Relaxed surfaces of Bi25VO40 (C2)

Miller indices refer to the conventional cell with roughly a = 14.7 Å, b = 10.4 Å, c = 14.7 Å, beta = 90.0°. A slab's termination, or an adsorbate's site, needn't be the most stable one. Unless it was free, the lattice is the bulk crystal's, which may come from another functional.

A (110) slab (50 Bi, 80 O and 2 V atoms), relaxed in r2SCAN with the first 66 atoms held:
132
Lattice="8.9243 0 0 0.0113 14.5606 0 0 0 31.3753" pbc="T T F"
O 6.628 12.633 11.601
Bi 0.119 13.601 11.566
Bi 5.926 1.205 11.816
Bi 6.731 4.779 12.124
O 0.735 6.475 12.086
O 3.705 12.911 12.63
O 3.745 1.658 12.664
Bi 5.029 8.733 12.738
O 6.632 2.772 12.982
O 2.453 4.578 13.068
O 6.715 9.901 13.126
Bi 2.107 10.966 13.169
O 0.606 0.093 13.519
O 5.423 5.571 13.551
Bi 5.985 12.347 13.557
O 6.22 0.006 13.651
O 0.779 9.255 13.693
Bi 2.901 0.005 13.809
Bi 0.118 2.44 13.88
O 3.759 9.991 13.985
O 8.331 4.615 14.201
Bi 0.766 6.176 14.246
O 8.107 11.968 14.239
Bi 3.777 3.604 14.349
O 7.808 7.33 14.445
Bi 8.001 9.523 14.844
O 1.977 2.657 15.15
O 1.959 11.915 15.133
O 5.26 8.095 15.273
Bi 6.192 6.234 15.464
Bi 5.953 0.969 15.684
O 8.194 1.893 15.677
Bi 0.047 13.178 15.692
O 3.731 5.316 15.775
O 3.958 14.478 15.872
Bi 3.216 8.396 15.97
O 6.777 13.755 16.371
Bi 3.781 12.131 16.455
O 0.663 5.887 16.966
O 0.69 8.687 16.983
Bi 2.093 1.394 17.14
O 3.717 9.958 17.234
Bi 7.996 3.599 17.321
O 8.419 11.748 17.27
O 3.753 2.604 17.464
Bi 3.219 5.049 17.765
O 3.661 7.242 17.811
V 0.105 7.287 17.786
O 7.307 7.303 17.79
O 2.375 12.68 17.859
O 6.735 1.938 17.969
Bi 6.211 9.792 18.042
O 0.793 2.826 18.19
O 5.27 4.671 18.399
O 5.437 11.8 18.423
Bi 0.892 10.976 18.6
Bi 6.774 13.367 18.694
O 4.936 0.006 19.034
Bi 5.109 2.226 19.233
O 2.192 0.819 19.435
O 0.68 7.272 19.409
O 7.832 4.415 19.487
O 7.831 10.161 19.484
Bi 3.246 8.34 19.675
O 5.307 9.002 19.754
Bi 6.204 5.84 19.854
O 0.599 0.106 7.105
O 0.608 5.994 7.267
Bi 2.303 1.311 7.541
Bi 8.854 8.092 7.591
Bi 1.18 12.641 7.932
O 2.904 13.956 8.2
O 1.13 9.638 8.376
O 6.826 8.492 8.637
Bi 7.98 0.87 8.769
O 0.841 2.066 8.937
O 6.548 5.659 8.977
O 5.146 11.989 9.019
Bi 5.011 3.808 9.067
Bi 0.25 5.104 9.067
O 8.634 13.305 9.272
O 3.591 1.985 9.425
Bi 3.047 9.751 9.432
O 0.291 7.211 9.534
V 6.072 7.22 9.55
O 4.395 7.342 9.567
O 6.56 2.666 9.75
O 2.323 11.855 9.805
O 2.243 4.751 9.905
Bi 6.52 11.023 10.148
Bi 3.828 13.345 10.197
O 1.926 0.056 10.899
Bi 2.155 2.181 10.948
O 8.068 0.801 10.973
O 4.762 4.418 11.079
O 4.835 10.172 11.114
O 6.605 7.32 11.191
O 2.193 9.039 11.214
Bi 3.058 5.902 11.429
Bi 0.132 8.366 11.393
Bi 3.161 13.595 19.909
O 0.717 12.605 20.034
Bi 0.172 1.142 20.374
Bi 0.813 4.749 20.547
O 3.819 6.479 20.462
O 6.403 13.035 21.105
Bi 7.983 8.838 21.248
O 5.451 4.399 21.317
O 6.833 1.59 21.353
O 0.762 2.796 21.435
O 0.767 10.057 21.635
O 4.001 0.236 21.712
Bi 5.314 11.248 21.669
O 1.006 0.022 22.014
O 8.392 5.432 22.025
O 3.294 8.55 22.107
Bi 0.336 12.358 22.068
O 6.947 10.287 22.411
O 2.132 5.27 22.511
Bi 5.894 0.049 22.649
Bi 6.588 3.32 22.619
Bi 3.845 6.493 22.67
O 2.331 12.028 22.771
Bi 2.791 1.427 22.991
O 0.12 7.965 23.193
O 4.933 2.162 23.328
Bi 1.827 9.215 23.464
O 5.087 12.349 23.532
Bi 0.601 5.997 23.809
O 2.424 7.219 24.264
O 3.16 0.015 24.499
Bi 3.287 12.538 24.533

A (110) slab (50 Bi, 80 O and 2 V atoms), relaxed in r2SCAN with the first 71 atoms held:
132
Lattice="8.9243 0 0 0.0113 14.5606 0 0 0 31.9627" pbc="T T F"
O 3.624 12.628 11.509
Bi 6.039 13.596 11.475
Bi 2.922 1.2 11.725
Bi 3.727 4.775 12.033
O 6.656 6.47 11.995
O 0.701 12.906 12.539
O 0.741 1.653 12.573
Bi 2.025 8.728 12.646
O 3.628 2.767 12.891
O 8.373 4.574 12.976
O 3.711 9.896 13.035
Bi 8.027 10.961 13.077
O 6.526 0.088 13.427
O 2.42 5.567 13.46
Bi 2.981 12.343 13.466
O 3.216 0.002 13.56
O 6.699 9.25 13.601
Bi 8.821 0 13.718
Bi 6.038 2.435 13.788
O 0.755 9.987 13.893
O 5.327 4.61 14.11
O 5.103 11.963 14.147
Bi 6.687 6.171 14.154
Bi 0.773 3.6 14.258
O 4.805 7.326 14.354
Bi 4.997 9.519 14.753
O 7.88 11.91 15.041
O 7.897 2.652 15.059
O 2.256 8.091 15.182
Bi 3.188 6.229 15.373
Bi 2.949 0.965 15.592
O 5.19 1.888 15.585
Bi 5.967 13.174 15.6
O 0.727 5.312 15.684
O 0.954 14.474 15.781
Bi 0.212 8.391 15.879
O 3.773 13.751 16.279
Bi 0.777 12.127 16.364
O 6.584 5.882 16.874
O 6.61 8.682 16.891
Bi 8.013 1.39 17.048
O 0.713 9.953 17.143
Bi 4.992 3.594 17.23
O 5.415 11.744 17.179
O 0.749 2.6 17.372
Bi 0.215 5.045 17.674
O 0.657 7.237 17.719
O 4.303 7.298 17.699
V 6.025 7.283 17.694
O 8.295 12.676 17.767
O 3.731 1.933 17.878
Bi 3.207 9.788 17.951
O 6.714 2.821 18.099
O 2.266 4.667 18.307
O 2.433 11.795 18.332
Bi 6.812 10.971 18.508
Bi 3.77 13.362 18.603
O 1.932 0.001 18.942
Bi 2.105 2.221 19.141
O 8.113 0.815 19.344
O 6.6 7.268 19.317
O 4.828 4.41 19.396
O 4.828 10.157 19.393
Bi 0.242 8.336 19.584
O 2.303 8.997 19.663
Bi 3.2 5.835 19.763
O 6.628 12.633 19.913
Bi 0.119 13.601 19.879
Bi 5.926 1.205 20.128
Bi 6.731 4.779 20.436
O 0.735 6.475 20.398
O 6.237 5.711 7.352
Bi 6.062 7.873 7.513
Bi 6.978 11.952 8.201
O 4.087 8.242 8.284
O 6.735 9.951 8.488
Bi 5.003 1.361 8.777
O 3.451 5.593 8.931
O 6.58 2.643 8.97
Bi 1.789 3.749 8.964
O 2.132 12.049 8.991
Bi 6.186 4.999 9.279
O 5.378 12.658 9.271
V 3.171 7.194 9.363
O 6.693 7.307 9.422
O 1.495 7.545 9.412
O 0.827 1.93 9.536
O 3.604 2.726 9.475
Bi 0.336 9.604 9.542
O 8.286 4.671 9.832
O 8.322 11.819 9.869
Bi 3.66 11.133 9.981
Bi 0.85 13.318 10.339
O 7.775 14.548 10.458
Bi 8.097 2.15 10.739
O 5.083 0.806 10.82
O 1.789 4.384 10.987
O 3.77 7.367 10.952
O 1.807 10.184 10.988
Bi 6.169 8.387 11.282
O 8.279 8.958 11.251
Bi 0.093 5.86 11.413
O 3.704 13.248 20.903
O 3.602 1.637 21.102
O 6.409 2.858 21.288
O 2.442 4.518 21.259
Bi 4.927 8.778 21.264
O 6.799 9.782 21.287
Bi 2.145 11.045 21.52
O 6.619 0.061 21.713
O 0.751 9.312 21.849
O 5.528 5.699 21.86
Bi 6.046 12.586 21.999
O 0.788 14.514 21.984
O 3.872 10.252 22.284
Bi 8.851 2.292 22.353
O 8.384 4.552 22.437
Bi 0.96 5.962 22.449
O 8.154 11.979 22.396
Bi 3.035 14.509 22.483
Bi 3.74 3.165 22.628
O 8.14 7.264 22.91
Bi 7.943 9.549 23.009
O 1.89 2.415 23.266
O 1.905 12.163 23.308
O 5.666 8.253 23.373
O 4.642 1.349 23.69
Bi 6.387 6.378 23.65
Bi 0.121 13.305 23.725
O 7.998 1.718 24.129
O 6.675 13.499 24.197
Bi 6.252 0.826 24.888
